Relaxed crystal structures

K2Ni3S2 (R-3m), relaxed in r2SCAN:
{"group": "R-3m", "cell": {"a": 5.187, "c": 21.213}, "sites": [["Ni", "9d", 0.5, 0, 0.5], ["K", "6c", 0, 0, 0.3963], ["S", "6c", 0, 0, 0.2395]]}

Cs2Ni3S2 (R-3m), relaxed in r2SCAN:
{"group": "R-3m", "cell": {"a": 5.427, "c": 23.506}, "sites": [["Ni", "9d", 0.5, 0, 0.5], ["Cs", "6c", 0, 0, 0.3927], ["S", "6c", 0, 0, 0.2288]]}

Ni3Tl2S2 (P63mc), relaxed in r2SCAN:
{"group": "P6_3mc", "cell": {"a": 5.314, "c": 11.697}, "sites": [["Ni", "6c", 0.1684, 0.8316, 0.25], ["Tl", "2b", "1/3", "2/3", 0.4645], ["Tl", "2b", "1/3", "2/3", 0.738], ["S", "2a", 0, 0, 0.3783], ["S", "2b", "1/3", "2/3", 0.1185]]}

Ni3Bi2S2 (R-3m), relaxed in r2SCAN:
{"group": "R-3m", "cell": {"a": 5.234, "c": 18.9}, "sites": [["Ni", "9d", 0.5, 0, 0.5], ["Bi", "6c", 0, 0, 0.2848], ["S", "6c", 0, 0, 0.0871]]}

Ni3In2S2 (P-3m1), no spin, relaxed in r2SCAN:
{"group": "P-3m1", "cell": {"a": 5.05, "c": 5.788}, "sites": [["Ni", "3e", 0.5, 0, 0], ["In", "2c", 0, 0, 0.2569], ["S", "2d", "1/3", "2/3", 0.2743]]}
